Relaxed surfaces of SrPt3Cu2 (P6/mmm)

Miller indices refer to the conventional cell with roughly a = 5.5 Å, c = 4.1 Å. A slab's termination, or an adsorbate's site, needn't be the most stable one. Unless it was free, the lattice is the bulk crystal's, which may come from another functional.

A (0001) slab (4 Cu, 6 Pt and 2 Sr atoms), relaxed in RPBE with the first 6 atoms held:
12
Lattice="5.5068 0 0 -2.7534 4.769 0 0 0 21.6968" pbc="T T F"
Pt 2.753 0 6.529
Pt -1.377 2.385 6.529
Pt 1.377 2.385 6.529
Sr 0 0 8.549
Cu 2.753 1.59 8.549
Cu 0 3.179 8.549
Pt 2.753 0 10.68
Pt -1.377 2.385 10.68
Pt 1.377 2.385 10.68
Sr 0 0 12.458
Cu 2.753 1.59 12.765
Cu 0 3.179 12.765

A (0001) slab (4 Cu, 6 Pt and 2 Sr atoms), relaxed in RPBE with the first 6 atoms held:
12
Lattice="5.5068 0 0 -2.7534 4.769 0 0 0 21.6968" pbc="T T F"
Cu 2.753 1.59 6.463
Cu 0 3.179 6.463
Sr 0 0 6.762
Pt 2.753 0 8.549
Pt -1.377 2.385 8.549
Pt 1.377 2.385 8.549
Cu 2.753 1.59 10.644
Cu 0 3.179 10.644
Sr 0 0 10.986
Pt 2.753 0 12.7
Pt -1.377 2.385 12.7
Pt 1.377 2.385 12.7
